Relaxed structures: MgV2Ga4

In MgV2Ga4, every Mg atom was replaced by Ca, Zn or Ag. Each began in the structure of MgV2Ga4, and the atoms and the lattice relaxed within its symmetry.

MgV2Ga4 (I4/mmm), relaxed in AM05 (VASP):
{"group": "I4/mmm", "cell": {"a": 6.428, "c": 5.144}, "sites": [["Ga", "8h", 0.2047, 0.2047, 0.5], ["Mg", "2a", 0, 0, 0], ["V", "4d", 0, 0.5, 0.25]]}

MgV2Ga4 (I4/mmm), relaxed in r2SCAN-L (VASP):
{"group": "I4/mmm", "cell": {"a": 6.456, "c": 5.196}, "sites": [["Ga", "8h", 0.2059, 0.2059, 0.5], ["Mg", "2a", 0, 0, 0], ["V", "4d", 0, 0.5, 0.25]]}

MgV2Ga4 (I4/mmm), relaxed in r2SCAN+rVV10 (our DFT code):
{"group": "I4/mmm", "cell": {"a": 6.437, "c": 5.156}, "sites": [["Ga", "8h", 0.205, 0.205, 0.5], ["Mg", "2a", 0, 0, 0], ["V", "4d", 0, 0.5, 0.25]]}

MgV2Ga4 (I4/mmm), relaxed in LDA (CP2K):
{"group": "I4/mmm", "cell": {"a": 6.382, "c": 5.119}, "sites": [["Ga", "8h", 0.2051, 0.2051, 0.5], ["Mg", "2a", 0, 0, 0], ["V", "4d", 0, 0.5, 0.25]]}

CaV2Ga4 (I4/mmm), relaxed in AM05 (VASP):
{"group": "I4/mmm", "cell": {"a": 6.603, "c": 5.108}, "sites": [["Ca", "2a", 0, 0, 0], ["Ga", "8h", 0.2004, 0.2004, 0.5], ["V", "4d", 0, 0.5, 0.25]]}

CaV2Ga4 (I4/mmm), relaxed in r2SCAN-L (VASP):
{"group": "I4/mmm", "cell": {"a": 6.645, "c": 5.172}, "sites": [["Ca", "2a", 0, 0, 0], ["Ga", "8h", 0.2005, 0.2005, 0.5], ["V", "4d", 0, 0.5, 0.25]]}

CaV2Ga4 (I4/mmm), relaxed in r2SCAN+rVV10 (our DFT code):
{"group": "I4/mmm", "cell": {"a": 6.621, "c": 5.131}, "sites": [["Ca", "2a", 0, 0, 0], ["Ga", "8h", 0.2006, 0.2006, 0.5], ["V", "4d", 0, 0.5, 0.25]]}

CaV2Ga4 (I4/mmm), relaxed in HSE06 (our DFT code):
{"group": "I4/mmm", "cell": {"a": 6.668, "c": 5.121}, "sites": [["Ca", "2a", 0, 0, 0], ["Ga", "8h", 0.2022, 0.2022, 0.5], ["V", "4d", 0, 0.5, 0.25]]}

CaV2Ga4 (I4/mmm), relaxed in LDA (CP2K):
{"group": "I4/mmm", "cell": {"a": 6.54, "c": 5.056}, "sites": [["Ca", "2a", 0, 0, 0], ["Ga", "8h", 0.2005, 0.2005, 0.5], ["V", "4d", 0, 0.5, 0.25]]}

ZnV2Ga4 (I4/mmm), unstable to distortion according to a learned potential, relaxed in PBEsol (our DFT code):
{"group": "I4/mmm", "cell": {"a": 6.367, "c": 5.21}, "sites": [["Ga", "8h", 0.2149, 0.2149, 0.5], ["V", "4d", 0, 0.5, 0.25], ["Zn", "2a", 0, 0, 0]]}

ZnV2Ga4 (I4/mmm), unstable to distortion according to a learned potential, relaxed in AM05 (VASP):
{"group": "I4/mmm", "cell": {"a": 6.36, "c": 5.209}, "sites": [["Ga", "8h", 0.214, 0.214, 0.5], ["V", "4d", 0, 0.5, 0.25], ["Zn", "2a", 0, 0, 0]]}

ZnV2Ga4 (I4/mmm), unstable to distortion according to a learned potential, relaxed in r2SCAN+rVV10 (our DFT code):
{"group": "I4/mmm", "cell": {"a": 6.373, "c": 5.221}, "sites": [["Ga", "8h", 0.2146, 0.2146, 0.5], ["V", "4d", 0, 0.5, 0.25], ["Zn", "2a", 0, 0, 0]]}

ZnV2Ga4 (I4/mmm), unstable to distortion according to a learned potential, relaxed in HSE06 (our DFT code):
{"group": "I4/mmm", "cell": {"a": 6.451, "c": 5.186}, "sites": [["Ga", "8h", 0.214, 0.214, 0.5], ["V", "4d", 0, 0.5, 0.25], ["Zn", "2a", 0, 0, 0]]}

AgV2Ga4 (I4/mmm), unstable to distortion according to a learned potential, relaxed in PBEsol (our DFT code) (doubtful: two programs disagree under PBEsol):
{"group": "I4/mmm", "cell": {"a": 6.406, "c": 5.202}, "sites": [["Ag", "2a", 0, 0, 0], ["Ga", "8h", 0.2126, 0.2126, 0.5], ["V", "4d", 0, 0.5, 0.25]]}

AgV2Ga4 (I4/mmm), unstable to distortion according to a learned potential, relaxed in AM05 (VASP):
{"group": "I4/mmm", "cell": {"a": 6.404, "c": 5.198}, "sites": [["Ag", "2a", 0, 0, 0], ["Ga", "8h", 0.2122, 0.2122, 0.5], ["V", "4d", 0, 0.5, 0.25]]}

AgV2Ga4 (I4/mmm), unstable to distortion according to a learned potential, relaxed in r2SCAN+rVV10 (our DFT code):
{"group": "I4/mmm", "cell": {"a": 6.427, "c": 5.211}, "sites": [["Ag", "2a", 0, 0, 0], ["Ga", "8h", 0.2123, 0.2123, 0.5], ["V", "4d", 0, 0.5, 0.25]]}

AgV2Ga4 (I4/mmm), unstable to distortion according to a learned potential, relaxed in HSE06 (our DFT code):
{"group": "I4/mmm", "cell": {"a": 6.472, "c": 5.22}, "sites": [["Ag", "2a", 0, 0, 0], ["Ga", "8h", 0.2124, 0.2124, 0.5], ["V", "4d", 0, 0.5, 0.25]]}

ZnV2Ga4 (I4/mmm), held on the lattice of MgV2Ga4, relaxed in r2SCAN (our DFT code):
{"group": "I4/mmm", "cell": {"a": 6.457, "c": 5.17}, "sites": [["Ga", "8h", 0.2157, 0.2157, 0.5], ["V", "4d", 0, 0.5, 0.25], ["Zn", "2a", 0, 0, 0]]}

ZnV2Ga4 (I4/mmm), held on the lattice of MgV2Ga4, relaxed in PBEsol (our DFT code):
{"group": "I4/mmm", "cell": {"a": 6.429, "c": 5.147}, "sites": [["Ga", "8h", 0.2151, 0.2151, 0.5], ["V", "4d", 0, 0.5, 0.25], ["Zn", "2a", 0, 0, 0]]}

ZnV2Ga4 (I4/mmm), held on the lattice of MgV2Ga4, relaxed in AM05 (VASP):
{"group": "I4/mmm", "cell": {"a": 6.428, "c": 5.143}, "sites": [["Ga", "8h", 0.2142, 0.2142, 0.5], ["V", "4d", 0, 0.5, 0.25], ["Zn", "2a", 0, 0, 0]]}

ZnV2Ga4 (I4/mmm), held on the lattice of MgV2Ga4, relaxed in r2SCAN+rVV10 (our DFT code):
{"group": "I4/mmm", "cell": {"a": 6.437, "c": 5.156}, "sites": [["Ga", "8h", 0.215, 0.215, 0.5], ["V", "4d", 0, 0.5, 0.25], ["Zn", "2a", 0, 0, 0]]}

ZnV2Ga4 (I4/mmm), held on the lattice of MgV2Ga4, relaxed in HSE06 (our DFT code):
{"group": "I4/mmm", "cell": {"a": 6.477, "c": 5.152}, "sites": [["Ga", "8h", 0.2138, 0.2138, 0.5], ["V", "4d", 0, 0.5, 0.25], ["Zn", "2a", 0, 0, 0]]}
